Relaxed structures: P-3m1 MgCl2(0001) on F-43m BN(100)

6 cells of MgCl2(0001) on 10 of BN(100), with [11-20] along [001]; the film is strained by −0.1% and −3.9% in the plane and +2.7% along its normal. The learned potential PET-MAD placed the film on the substrate, for up to three pairs of terminations. DFT then relaxed up to 6 Å on each side of the interface, with the rest of the substrate held and the rest of the film rigid, and the same atoms of each slab alone.

The interface (80 B, 48 Cl, 24 Mg and 80 N atoms), relaxed in r2SCAN+rVV10:
232
Lattice="2.5531 2.5531 0 -12.7653 12.7653 0 0 0 50.4" pbc="T T F"
B 2.55 2.555 6.78
B -0.002 5.108 6.78
B -2.556 7.661 6.78
B -5.109 10.214 6.78
B -7.662 12.767 6.78
N -0.001 1.269 7.163
N -2.554 3.823 7.163
N -0.001 3.839 7.16
N -5.107 6.376 7.163
N -2.554 6.392 7.16
N -7.661 8.929 7.163
N -5.107 8.945 7.16
N -10.214 11.482 7.163
N -7.66 11.498 7.16
N -10.213 14.051 7.16
B -1.275 1.277 8.068
B 1.276 1.277 8.068
B -3.829 3.831 8.068
B -1.277 3.83 8.068
B -6.382 6.384 8.068
B -3.83 6.383 8.068
B -8.935 8.937 8.068
B -6.383 8.936 8.068
B -11.488 11.49 8.068
B -8.936 11.489 8.068
N -1.264 2.553 8.975
N 1.264 2.553 8.975
N -3.817 5.106 8.975
N -1.289 5.106 8.975
N -6.37 7.659 8.975
N -3.842 7.659 8.975
N -8.923 10.212 8.975
N -6.395 10.212 8.975
N -11.476 12.765 8.975
N -8.948 12.765 8.975
B 0 0 9.882
B -2.553 2.553 9.882
B 0.001 2.554 9.882
B -5.106 5.106 9.882
B -2.552 5.107 9.882
B -7.659 7.659 9.882
B -5.105 7.66 9.882
B -10.212 10.212 9.882
B -7.658 10.213 9.882
B -10.211 12.766 9.882
N 0 1.276 10.772
N -2.553 3.83 10.772
N 0 3.83 10.772
N -5.106 6.383 10.772
N -2.553 6.383 10.772
N -7.659 8.936 10.772
N -5.106 8.936 10.772
N -10.212 11.489 10.772
N -7.659 11.489 10.772
N -10.212 14.042 10.772
B -1.276 1.276 11.674
B 1.276 1.276 11.674
B -3.83 3.83 11.674
B -1.276 3.83 11.674
B -6.383 6.383 11.674
B -3.83 6.383 11.674
B -8.936 8.936 11.674
B -6.383 8.936 11.674
B -11.489 11.489 11.674
B -8.936 11.489 11.674
N -1.276 2.553 12.577
N 1.276 2.553 12.577
N -3.83 5.106 12.577
N -1.276 5.106 12.577
N -6.383 7.659 12.577
N -3.83 7.659 12.577
N -8.936 10.212 12.577
N -6.383 10.212 12.577
N -11.489 12.765 12.577
N -8.936 12.765 12.577
B 0 0 13.48
B -2.553 2.553 13.48
B 0 2.553 13.48
B -5.106 5.106 13.48
B -2.553 5.106 13.48
B -7.659 7.659 13.48
B -5.106 7.659 13.48
B -10.212 10.212 13.48
B -7.659 10.212 13.48
B -10.212 12.765 13.48
N 0 1.276 14.382
N -2.553 3.83 14.382
N 0 3.83 14.382
N -5.106 6.383 14.382
N -2.553 6.383 14.382
N -7.659 8.936 14.382
N -5.106 8.936 14.382
N -10.212 11.489 14.382
N -7.659 11.489 14.382
N -10.212 14.042 14.382
B -1.276 1.276 15.285
B 1.276 1.276 15.285
B -3.83 3.83 15.285
B -1.276 3.83 15.285
B -6.383 6.383 15.285
B -3.83 6.383 15.285
B -8.936 8.936 15.285
B -6.383 8.936 15.285
B -11.489 11.489 15.285
B -8.936 11.489 15.285
N -1.276 2.553 16.188
N 1.276 2.553 16.188
N -3.83 5.106 16.188
N -1.276 5.106 16.188
N -6.383 7.659 16.188
N -3.83 7.659 16.188
N -8.936 10.212 16.188
N -6.383 10.212 16.188
N -11.489 12.765 16.188
N -8.936 12.765 16.188
B 0 0 17.088
B -2.554 2.554 17.088
B 0 2.552 17.09
B -5.106 5.109 17.087
B -2.553 5.108 17.089
B -5.106 7.659 17.089
B -10.212 10.213 17.086
B -7.659 10.211 17.089
B -5.106 10.209 17.088
B -10.212 12.767 17.089
N 0 1.262 17.989
N -2.55 3.817 17.987
N 0.003 3.842 17.988
N -5.108 6.371 17.988
N -2.552 6.398 17.987
N -7.663 8.921 17.986
N -5.109 8.947 17.989
N -10.211 11.476 17.985
N -7.659 11.502 17.985
N -10.214 14.056 17.989
B -1.275 1.28 18.906
B 1.276 1.278 18.905
B -3.828 3.834 18.9
B -1.275 3.831 18.901
B -3.831 6.386 18.899
B -6.387 8.93 18.902
B -3.832 8.936 18.902
B -8.934 11.487 18.9
B -6.384 11.487 18.903
B -8.934 14.039 18.901
N -1.26 2.556 19.808
N 1.265 2.555 19.809
N -3.814 5.111 19.801
N -1.289 5.109 19.805
N -6.374 7.656 19.808
N -3.844 7.66 19.804
N -8.924 10.211 19.808
N -6.398 10.208 19.805
N -11.474 12.764 19.806
N -8.947 12.764 19.799
B 0.002 2.557 20.212
B -2.553 5.112 20.206
B -5.107 7.661 20.213
B -7.66 10.207 20.211
B -10.21 12.762 20.206
Cl -0.009 0.205 23.159
Cl -0.857 3.609 23.173
Cl -4.275 4.446 23.186
Cl -5.111 7.861 23.187
Cl -8.515 8.712 23.175
Cl -9.38 12.106 23.172
Mg -1.43 1.625 24.561
Mg -2.287 5.024 24.579
Mg -5.685 5.875 24.582
Mg -6.546 9.291 24.574
Mg -9.951 10.137 24.566
Mg -10.806 13.547 24.56
Cl 0.54 2.203 25.963
Cl -2.858 3.047 25.968
Cl -3.714 6.455 25.975
Cl -7.118 7.307 25.965
Cl -7.97 10.716 25.965
Cl -11.379 11.563 25.957
Cl -0.062 0.254 29.059
Cl -0.913 3.658 29.059
Cl -4.317 4.509 29.059
Cl -5.168 7.913 29.059
Cl -8.573 8.764 29.059
Cl -9.424 12.168 29.059
Mg -1.488 1.679 30.457
Mg -2.339 5.083 30.457
Mg -5.743 5.934 30.457
Mg -6.594 9.338 30.457
Mg -9.998 10.19 30.457
Mg -10.849 13.594 30.457
Cl 0.49 2.254 31.854
Cl -2.914 3.105 31.854
Cl -3.765 6.509 31.854
Cl -7.169 7.36 31.854
Cl -8.02 10.764 31.854
Cl -11.424 11.615 31.854
Cl -0.062 0.254 35.063
Cl -0.913 3.658 35.063
Cl -4.317 4.509 35.063
Cl -5.168 7.913 35.063
Cl -8.573 8.764 35.063
Cl -9.424 12.168 35.063
Mg -1.488 1.679 36.461
Mg -2.339 5.083 36.461
Mg -5.743 5.934 36.461
Mg -6.594 9.338 36.461
Mg -9.998 10.19 36.461
Mg -10.849 13.594 36.461
Cl 0.49 2.254 37.858
Cl -2.914 3.105 37.858
Cl -3.765 6.509 37.858
Cl -7.169 7.36 37.858
Cl -8.02 10.764 37.858
Cl -11.424 11.615 37.858
Cl -0.11 0.3 40.972
Cl -0.961 3.704 40.972
Cl -4.365 4.555 40.972
Cl -5.216 7.96 40.972
Cl -8.62 8.811 40.972
Cl -9.471 12.215 40.972
Mg -1.538 1.726 42.361
Mg -2.389 5.13 42.361
Mg -5.793 5.981 42.361
Mg -6.644 9.385 42.361
Mg -10.048 10.236 42.361
Mg -10.899 13.64 42.361
Cl 0.443 2.302 43.763
Cl -2.961 3.153 43.763
Cl -3.812 6.557 43.763
Cl -7.216 7.408 43.763
Cl -8.068 10.812 43.763
Cl -11.472 11.663 43.763

The strained slab of P-3m1 MgCl2(0001) alone (48 Cl and 24 Mg atoms), relaxed in r2SCAN+rVV10:
72
Lattice="2.5531 2.5531 0 -12.7653 12.7653 0 0 0 33.6" pbc="T T F"
Cl 0.001 0.207 6.505
Cl -0.851 3.612 6.502
Cl -4.253 4.466 6.506
Cl -5.104 7.868 6.508
Cl -8.508 8.718 6.507
Cl -9.359 12.121 6.506
Mg -1.427 1.637 7.905
Mg -2.279 5.039 7.906
Mg -5.681 5.893 7.913
Mg -6.531 9.295 7.911
Mg -9.935 10.146 7.909
Mg -10.788 13.55 7.908
Cl 0.55 2.211 9.298
Cl -2.854 3.06 9.3
Cl -3.703 6.466 9.304
Cl -7.109 7.316 9.305
Cl -7.959 10.72 9.302
Cl -11.363 11.57 9.301
Cl -0.055 0.26 12.394
Cl -0.906 3.664 12.394
Cl -4.31 4.515 12.394
Cl -5.161 7.919 12.394
Cl -8.565 8.77 12.394
Cl -9.416 12.174 12.394
Mg -1.481 1.685 13.792
Mg -2.332 5.089 13.792
Mg -5.736 5.941 13.792
Mg -6.587 9.345 13.792
Mg -9.991 10.196 13.792
Mg -10.842 13.6 13.792
Cl 0.498 2.26 15.189
Cl -2.907 3.111 15.189
Cl -3.758 6.515 15.189
Cl -7.162 7.366 15.189
Cl -8.013 10.77 15.189
Cl -11.417 11.621 15.189
Cl -0.055 0.26 18.398
Cl -0.906 3.664 18.398
Cl -4.31 4.515 18.398
Cl -5.161 7.919 18.398
Cl -8.565 8.77 18.398
Cl -9.416 12.174 18.398
Mg -1.481 1.685 19.796
Mg -2.332 5.089 19.796
Mg -5.736 5.941 19.796
Mg -6.587 9.345 19.796
Mg -9.991 10.196 19.796
Mg -10.842 13.6 19.796
Cl 0.498 2.26 21.194
Cl -2.907 3.111 21.194
Cl -3.758 6.515 21.194
Cl -7.162 7.366 21.194
Cl -8.013 10.77 21.194
Cl -11.417 11.621 21.194
Cl -0.103 0.306 24.307
Cl -0.954 3.711 24.307
Cl -4.358 4.561 24.307
Cl -5.209 7.966 24.307
Cl -8.613 8.817 24.307
Cl -9.464 12.221 24.307
Mg -1.531 1.732 25.696
Mg -2.382 5.136 25.696
Mg -5.786 5.987 25.696
Mg -6.637 9.391 25.696
Mg -10.041 10.242 25.696
Mg -10.892 13.646 25.696
Cl 0.45 2.308 27.098
Cl -2.954 3.159 27.098
Cl -3.805 6.563 27.098
Cl -7.209 7.414 27.098
Cl -8.06 10.818 27.098
Cl -11.464 11.669 27.098

The interface (80 B, 48 Cl, 24 Mg and 80 N atoms), relaxed in r2SCAN+rVV10:
232
Lattice="2.5531 2.5531 0 -12.7653 12.7653 0 0 0 51.2" pbc="T T F"
N -0.002 3.834 6.625
N -2.555 6.387 6.625
N -5.108 8.94 6.625
N -7.662 11.493 6.625
N -10.215 14.046 6.625
B -0.996 3.83 7.578
B 0.99 3.831 7.579
B -3.549 6.383 7.578
B -1.563 6.384 7.579
B -6.102 8.936 7.578
B -4.116 8.937 7.579
B -8.655 11.489 7.578
B -6.669 11.49 7.579
B -11.208 14.042 7.578
B -9.222 14.043 7.579
N -1.277 2.553 8.404
N 1.275 2.553 8.404
N -3.83 5.106 8.404
N -1.278 5.106 8.404
N -6.383 7.659 8.404
N -3.831 7.659 8.404
N -8.936 10.212 8.404
N -6.384 10.212 8.404
N -11.489 12.765 8.404
N -8.937 12.765 8.404
B 0 0.021 9.328
B 0 2.533 9.328
B -2.553 2.574 9.328
B -5.106 5.127 9.328
B -2.553 5.086 9.328
B -5.106 7.639 9.328
B -7.659 7.681 9.328
B -10.212 10.233 9.328
B -7.659 10.192 9.328
B -10.212 12.745 9.328
N -0.001 1.276 10.218
N -2.554 3.829 10.218
N -0.001 3.83 10.209
N -5.107 6.383 10.218
N -2.554 6.383 10.209
N -7.66 8.935 10.218
N -5.107 8.936 10.209
N -10.213 11.489 10.218
N -7.66 11.489 10.209
N -10.213 14.042 10.209
B -1.276 1.276 11.118
B 1.276 1.276 11.118
B -3.83 3.83 11.118
B -1.276 3.83 11.118
B -6.383 6.383 11.118
B -3.83 6.383 11.118
B -8.936 8.936 11.118
B -6.383 8.936 11.118
B -11.489 11.489 11.118
B -8.936 11.489 11.118
N -1.276 2.553 12.021
N 1.276 2.553 12.021
N -3.83 5.106 12.021
N -1.276 5.106 12.021
N -6.383 7.659 12.021
N -3.83 7.659 12.021
N -8.936 10.212 12.021
N -6.383 10.212 12.021
N -11.489 12.765 12.021
N -8.936 12.765 12.021
B 0 0 12.923
B -2.553 2.553 12.923
B 0 2.553 12.923
B -5.106 5.106 12.923
B -2.553 5.106 12.923
B -7.659 7.659 12.923
B -5.106 7.659 12.923
B -10.212 10.212 12.923
B -7.659 10.212 12.923
B -10.212 12.765 12.923
N 0 1.276 13.826
N -2.553 3.83 13.826
N 0 3.83 13.826
N -5.106 6.383 13.826
N -2.553 6.383 13.826
N -7.659 8.936 13.826
N -5.106 8.936 13.826
N -10.212 11.489 13.826
N -7.659 11.489 13.826
N -10.212 14.042 13.826
B -1.276 1.276 14.728
B 1.276 1.276 14.728
B -3.83 3.83 14.728
B -1.276 3.83 14.728
B -6.383 6.383 14.728
B -3.83 6.383 14.728
B -8.936 8.936 14.728
B -6.383 8.936 14.728
B -11.489 11.489 14.728
B -8.936 11.489 14.728
N -1.276 2.553 15.631
N 1.276 2.553 15.631
N -3.83 5.106 15.631
N -1.276 5.106 15.631
N -6.383 7.659 15.631
N -3.83 7.659 15.631
N -8.936 10.212 15.631
N -6.383 10.212 15.631
N -11.489 12.765 15.631
N -8.936 12.765 15.631
B 0 0 16.534
B -2.553 2.553 16.534
B 0 2.553 16.534
B -5.106 5.106 16.534
B -2.553 5.106 16.534
B -7.659 7.659 16.534
B -5.106 7.659 16.534
B -10.212 10.212 16.534
B -7.659 10.212 16.534
B -10.212 12.765 16.534
N -0.001 1.276 17.436
N -2.552 3.83 17.437
N 0.002 3.829 17.432
N -5.107 6.382 17.436
N -2.553 6.383 17.432
N -7.661 8.936 17.436
N -5.106 8.936 17.433
N -10.213 11.489 17.437
N -7.661 11.489 17.431
N -10.212 14.042 17.433
B -1.258 3.828 18.334
B 1.261 3.83 18.336
B -3.813 6.382 18.335
B -1.293 6.382 18.335
B -6.367 8.937 18.335
B -3.846 8.935 18.337
B -8.92 11.49 18.335
B -6.401 11.491 18.334
B -11.473 14.043 18.334
B -8.952 14.043 18.337
N -1.276 2.553 19.249
N 1.277 2.554 19.249
N -3.83 5.105 19.249
N -1.277 5.105 19.248
N -6.384 7.659 19.249
N -8.938 10.214 19.249
N -6.386 10.215 19.247
N -3.83 7.658 19.251
N -11.488 12.768 19.25
N -8.934 12.766 19.251
B 0 0.282 20.092
B 0 2.272 20.09
B -2.553 2.83 20.09
B -2.553 4.822 20.09
B -5.106 5.386 20.093
B -5.107 7.377 20.093
B -7.661 7.938 20.089
B -7.661 9.932 20.09
B -10.213 10.497 20.096
B -10.212 12.487 20.094
N -0.003 1.278 21.011
N -2.549 3.826 21.009
N -5.103 6.381 21.015
N -7.662 8.935 21.008
N -10.217 11.493 21.017
Cl -0.017 3.778 23.826
Cl -3.451 4.656 23.916
Cl -11.889 13.096 23.913
Cl -4.294 8.057 23.989
Cl -8.492 12.254 23.983
Cl -7.664 8.871 24.064
Mg -0.583 1.791 25.229
Mg -1.44 5.2 25.271
Mg -9.939 13.7 25.337
Mg -4.848 6.057 25.361
Mg -9.096 10.305 25.416
Mg -5.693 9.454 25.451
Cl -2.001 3.209 26.647
Cl 1.37 2.39 26.66
Cl -2.843 6.604 26.729
Cl -6.248 7.456 26.819
Cl -7.13 10.891 26.828
Cl -10.541 11.749 26.763
Cl -0.069 3.833 29.85
Cl -3.473 4.684 29.85
Cl -4.324 8.088 29.85
Cl -7.728 8.939 29.85
Cl -8.579 12.343 29.85
Cl -11.983 13.194 29.85
Mg -0.644 1.854 31.248
Mg -1.495 5.258 31.248
Mg -4.899 6.109 31.248
Mg -5.75 9.513 31.248
Mg -9.154 10.364 31.248
Mg -10.005 13.768 31.248
Cl 1.334 2.429 32.645
Cl -2.07 3.28 32.645
Cl -2.921 6.684 32.645
Cl -6.325 7.535 32.645
Cl -7.176 10.939 32.645
Cl -10.58 11.79 32.645
Cl -0.069 3.833 35.854
Cl -3.473 4.684 35.854
Cl -4.324 8.088 35.854
Cl -7.728 8.939 35.854
Cl -8.579 12.343 35.854
Cl -11.983 13.194 35.854
Mg -0.644 1.854 37.252
Mg -1.495 5.258 37.252
Mg -4.899 6.109 37.252
Mg -5.75 9.513 37.252
Mg -9.154 10.364 37.252
Mg -10.005 13.768 37.252
Cl 1.334 2.429 38.65
Cl -2.07 3.28 38.65
Cl -2.921 6.684 38.65
Cl -6.325 7.535 38.65
Cl -7.176 10.939 38.65
Cl -10.58 11.79 38.65
Cl -0.117 3.879 41.763
Cl -3.521 4.73 41.763
Cl -4.372 8.134 41.763
Cl -7.776 8.985 41.763
Cl -8.627 12.389 41.763
Cl -12.031 13.24 41.763
Mg -0.694 1.901 43.153
Mg -1.545 5.305 43.153
Mg -4.949 6.156 43.153
Mg -5.8 9.56 43.153
Mg -9.204 10.411 43.153
Mg -10.055 13.815 43.153
Cl 1.287 2.476 44.554
Cl -2.117 3.327 44.554
Cl -2.968 6.731 44.554
Cl -6.372 7.582 44.554
Cl -7.223 10.986 44.554
Cl -10.627 11.838 44.554
